Relaxed structures: I41/amd TiO2(112) on Fdd2 Sr3As4(010)

3 cells of TiO2(112) on 2 of Sr3As4(010), with [3-1-1] along [101]; the film is strained by +5.0% and −3.3% in the plane and −0.8% along its normal. The learned potential PET-MAD placed the film on the substrate, for up to three pairs of terminations. DFT then relaxed up to 6 Å on each side of the interface, with the rest of the substrate held and the rest of the film rigid, and the same atoms of each slab alone.

The interface (40 As, 96 O, 30 Sr and 48 Ti atoms), relaxed in r2SCAN+rVV10:
214
Lattice="2.9918 7.4358 0 -8.9755 7.4358 0 0 0 53.76" pbc="T T F"
As -1.534 4.974 6.664
As -4.526 12.409 6.664
Sr -4.499 3.936 6.761
Sr 1.485 3.936 6.761
As -6.03 8.73 7.882
As -0.046 8.73 7.882
As -6.018 6.245 8.152
As -0.034 6.245 8.152
Sr -2.989 7.372 8.229
Sr -5.981 14.808 8.229
As -7.562 9.878 9.496
As -1.579 9.878 9.496
Sr -1.609 3.7 9.572
Sr -4.6 11.135 9.572
As -3.116 6.129 11.149
Sr -6.155 7.476 11.08
Sr -0.172 7.476 11.08
As -6.107 13.565 11.149
As -1.482 2.44 12.517
As -4.474 9.876 12.517
Sr -4.48 3.718 12.559
As -1.482 4.996 12.601
Sr -7.472 11.154 12.559
As -4.474 12.432 12.601
Sr -3.142 7.404 14.042
Sr 2.841 7.404 14.042
As -6.093 8.713 13.986
As -0.109 8.713 13.986
Sr -1.646 3.686 15.549
Sr -4.638 11.122 15.549
As -4.597 4.995 15.605
As 1.387 4.995 15.605
As 0.014 1.278 16.99
Sr -5.976 7.436 17.032
Sr 0.008 7.436 17.032
As -2.978 8.714 16.99
As -2.978 6.158 17.074
As -5.969 13.593 17.074
As -1.605 2.441 18.458
Sr 1.345 3.75 18.515
As -4.597 9.877 18.458
Sr -1.646 11.186 18.515
Sr -3.142 7.468 20.022
Sr 2.841 7.468 20.022
As -6.093 6.159 20.078
As -0.109 6.159 20.078
Sr -1.488 3.718 21.505
As -4.474 4.996 21.547
As 1.51 4.996 21.547
As -7.465 9.876 21.462
As -1.482 9.876 21.462
Sr -4.48 11.154 21.505
As -0.103 1.292 22.924
As -3.081 8.697 22.919
Sr -6.218 7.343 23.022
Sr -0.074 7.415 23.012
Sr -1.583 11.143 24.394
Sr 1.414 3.589 24.543
As -1.54 5.051 24.472
As -4.595 12.242 24.816
As -5.981 8.557 25.86
As -5.831 6.08 25.962
Sr -2.966 7.467 25.992
As 0.063 8.573 25.996
As -0.034 6.121 26.14
Sr -5.874 14.373 26.865
Sr -1.472 3.564 27.161
As -1.538 10.08 27.167
As -7.378 9.476 27.668
Sr -4.491 10.666 27.747
O -7.103 6.089 28.901
O -4.656 8.429 28.923
O 2.116 6.101 29.031
O -0.023 3.821 29.122
O -1.766 8.125 29.245
O -2.715 3.721 29.251
Ti -6.246 7.82 29.756
Ti -1.174 9.985 29.798
Ti 0.762 5.299 30.032
Ti -3.262 8.022 30.165
Ti -5.32 13.143 30.178
Ti -1.304 3.232 30.339
O -4.946 6.876 30.8
O 0.193 9.293 30.798
O -2.902 9.713 30.764
O -6.908 11.945 30.929
O -7.828 7.196 30.997
O -0.867 4.688 31.233
O -6.467 9.211 31.175
O -4.453 4.171 31.267
O 0.431 6.725 31.293
O -4.498 11.748 31.25
O -0.458 1.87 31.426
O -2.551 6.841 31.505
Ti -4.113 5.865 32.171
Ti 0.97 8.346 32.249
Ti -5.994 10.837 32.234
Ti -2.943 11.017 32.293
Ti -7.938 8.56 32.362
Ti -1.075 6.1 32.483
O 2.414 7.554 33.134
O -4.573 10.051 33.116
O -2.644 5.119 33.221
O -5.625 5.184 33.237
O -0.534 7.687 33.332
O -7.52 10.168 33.263
O -2.267 2.355 33.565
O -4.305 7.303 33.578
O -2.219 9.846 33.626
O -6.229 12.251 33.586
O -7.21 7.431 33.715
O -0.238 4.966 33.776
Ti -1.848 4.024 34.554
Ti 1.24 4.118 34.63
Ti -5.741 6.597 34.63
Ti -3.842 8.981 34.554
Ti -0.754 9.075 34.63
Ti -5.837 13.939 34.554
O -0.384 3.22 35.473
O -2.379 8.177 35.473
O -4.373 13.134 35.473
O -3.332 3.31 35.592
O 1.654 5.788 35.592
O -5.327 8.267 35.592
O -0.065 0.469 35.904
O -2.059 5.427 35.904
O -4.054 10.384 35.904
O -5.005 5.514 36.022
O -0.019 7.993 36.022
O -7 10.471 36.022
Ti 0.348 2.142 36.868
Ti -3.545 4.714 36.944
Ti -1.646 7.099 36.868
Ti 1.442 7.192 36.944
Ti -5.539 9.671 36.944
Ti -3.641 12.056 36.868
O -0.183 6.295 37.788
O -7.164 8.773 37.788
O -2.177 11.252 37.788
O -1.137 1.427 37.906
O -3.131 6.384 37.906
O -5.126 11.341 37.906
O 0.136 3.544 38.218
O -6.845 6.022 38.218
O -1.858 8.501 38.218
O -2.809 3.631 38.337
O 2.177 6.11 38.337
O -4.804 8.589 38.337
Ti 0.55 5.216 39.182
Ti -6.431 7.694 39.182
Ti -1.445 10.173 39.182
Ti -1.349 2.831 39.258
Ti -3.343 7.788 39.258
Ti -5.338 12.745 39.258
O -4.968 6.89 40.102
O 0.019 9.369 40.102
O -6.962 11.848 40.102
O -0.935 4.502 40.221
O -7.916 6.98 40.221
O -2.93 9.459 40.221
O -4.649 4.14 40.532
O 0.338 6.618 40.532
O -6.643 9.097 40.532
O -0.613 1.749 40.651
O -2.608 6.706 40.651
O -4.603 11.663 40.651
Ti -4.236 5.812 41.496
Ti 0.751 8.29 41.496
Ti -6.23 10.769 41.496
Ti -1.148 5.905 41.573
Ti -8.128 8.384 41.573
Ti -3.142 10.863 41.573
O -2.751 4.992 42.404
O 2.236 7.471 42.404
O -4.745 9.95 42.404
O -5.713 5.118 42.527
O -0.727 7.596 42.527
O -7.708 10.075 42.527
O -2.408 2.249 42.834
O -4.402 7.207 42.834
O -6.397 12.164 42.834
O -0.382 4.832 42.944
O -7.363 7.311 42.944
O -2.376 9.79 42.944
Ti -1.963 3.845 43.779
Ti -3.958 8.803 43.779
Ti -5.952 13.76 43.779
Ti 1.042 4.092 43.87
Ti -5.938 6.571 43.87
Ti -0.952 9.049 43.87
O -0.487 3.115 44.76
O -3.462 3.257 44.842
O 1.525 5.736 44.842
O -2.481 8.072 44.76
O -5.456 8.215 44.842
O -4.476 13.029 44.76
O -0.054 0.32 45.086
O -2.049 5.277 45.086
O -4.043 10.234 45.086
O -5.089 5.535 45.21
O -0.103 8.014 45.21
O -7.084 10.493 45.21
Ti 0.295 1.791 46.035
Ti -1.699 6.748 46.035
Ti -3.694 11.705 46.035
Ti -3.811 4.771 46.15
Ti 1.176 7.249 46.15
Ti -5.805 9.728 46.15
O -0.145 6.366 47.039
O -7.126 8.844 47.039
O -2.14 11.323 47.039
O -1.101 1.303 47.082
O -3.095 6.26 47.082
O -5.09 11.217 47.082

The strained slab of I41/amd TiO2(112) alone (96 O and 48 Ti atoms), relaxed in r2SCAN+rVV10:
144
Lattice="2.9918 7.4358 0 -8.9755 7.4358 0 0 0 32" pbc="T T F"
O -2.8 3.547 7.017
O 0.142 3.688 6.977
O 2.187 6.026 7.017
O -6.839 6.166 6.977
O -4.794 8.504 7.017
O -1.853 8.645 6.977
Ti 0.845 5.177 7.905
Ti -6.136 7.656 7.905
Ti -1.15 10.135 7.905
Ti -1.249 3.17 8.009
Ti -3.243 8.127 8.009
Ti -5.238 13.084 8.009
O -4.886 6.895 8.883
O 0.1 9.374 8.883
O -6.881 11.852 8.883
O -0.915 4.627 8.983
O -7.897 7.106 8.983
O -2.91 9.584 8.983
O -4.507 4.206 9.2
O 0.479 6.684 9.2
O -6.502 9.163 9.2
O -0.491 1.828 9.277
O -2.485 6.785 9.277
O -4.48 11.742 9.278
Ti -4.012 5.851 10.189
Ti 0.974 8.329 10.189
Ti -6.007 10.808 10.189
Ti -0.996 6.067 10.28
Ti -7.977 8.546 10.28
Ti -2.99 11.025 10.28
O -2.591 5.095 11.121
O 2.395 7.573 11.121
O -4.586 10.052 11.121
O -5.55 5.187 11.227
O -0.564 7.666 11.227
O -7.545 10.144 11.227
O -2.242 2.327 11.536
O -4.237 7.284 11.536
O -6.232 12.241 11.536
O -0.22 4.925 11.65
O -7.201 7.403 11.65
O -2.215 9.882 11.65
Ti -1.831 4.014 12.493
Ti -3.826 8.971 12.493
Ti -5.821 13.928 12.493
Ti 1.256 4.108 12.569
Ti -5.725 6.586 12.569
Ti -0.738 9.065 12.569
O -0.368 3.21 13.412
O -2.363 8.167 13.412
O -4.357 13.124 13.412
O -3.316 3.3 13.531
O 1.67 5.778 13.531
O -5.311 8.257 13.531
O -0.049 0.459 13.843
O -2.043 5.416 13.843
O -4.038 10.374 13.843
O -4.989 5.504 13.961
O -0.003 7.982 13.961
O -6.984 10.461 13.961
Ti 0.364 2.131 14.807
Ti -1.63 7.088 14.807
Ti -3.625 12.046 14.807
Ti -3.529 4.704 14.883
Ti 1.458 7.182 14.883
Ti -5.523 9.661 14.883
O -0.167 6.284 15.726
O -7.148 8.763 15.726
O -2.161 11.241 15.726
O -1.12 1.417 15.845
O -3.115 6.374 15.845
O -5.11 11.331 15.845
O 0.152 3.534 16.157
O -6.828 6.012 16.157
O -1.842 8.491 16.157
O -2.793 3.621 16.276
O 2.193 6.1 16.276
O -4.788 8.578 16.276
Ti 0.566 5.205 17.121
Ti -6.415 7.684 17.121
Ti -1.429 10.163 17.121
Ti -1.333 2.821 17.197
Ti -3.327 7.778 17.197
Ti -5.322 12.735 17.197
O -4.952 6.88 18.041
O 0.035 9.359 18.041
O -6.946 11.837 18.041
O -0.919 4.491 18.16
O -7.9 6.97 18.16
O -2.914 9.448 18.16
O -4.633 4.129 18.471
O 0.354 6.608 18.471
O -6.627 9.087 18.471
O -0.597 1.738 18.59
O -2.592 6.696 18.59
O -4.586 11.653 18.59
Ti -4.219 5.801 19.435
Ti 0.767 8.28 19.435
Ti -6.214 10.758 19.435
Ti -1.131 5.895 19.512
Ti -8.112 8.374 19.512
Ti -3.126 10.852 19.512
O -2.735 4.982 20.343
O 2.252 7.461 20.343
O -4.729 9.939 20.343
O -5.697 5.107 20.466
O -0.711 7.586 20.466
O -7.692 10.065 20.466
O -2.392 2.239 20.773
O -4.386 7.196 20.773
O -6.381 12.154 20.773
O -0.366 4.822 20.883
O -7.347 7.301 20.883
O -2.36 9.779 20.883
Ti -1.947 3.835 21.718
Ti -3.942 8.792 21.718
Ti -5.936 13.749 21.718
Ti 1.059 4.082 21.808
Ti -5.922 6.561 21.808
Ti -0.936 9.039 21.808
O -0.471 3.104 22.699
O -2.465 8.062 22.699
O -4.46 13.019 22.699
O -3.445 3.247 22.781
O 1.541 5.726 22.781
O -5.44 8.204 22.781
O -0.038 0.31 23.025
O -2.032 5.267 23.025
O -4.027 10.224 23.025
O -5.073 5.525 23.149
O -0.087 8.004 23.149
O -7.068 10.482 23.149
Ti 0.311 1.78 23.974
Ti -1.683 6.737 23.974
Ti -3.678 11.695 23.974
Ti -3.794 4.76 24.089
Ti 1.192 7.239 24.089
Ti -5.789 9.717 24.089
O -1.085 1.292 25.021
O -3.079 6.25 25.021
O -0.129 6.356 24.978
O -7.11 8.834 24.978
O -5.074 11.207 25.021
O -2.124 11.313 24.978
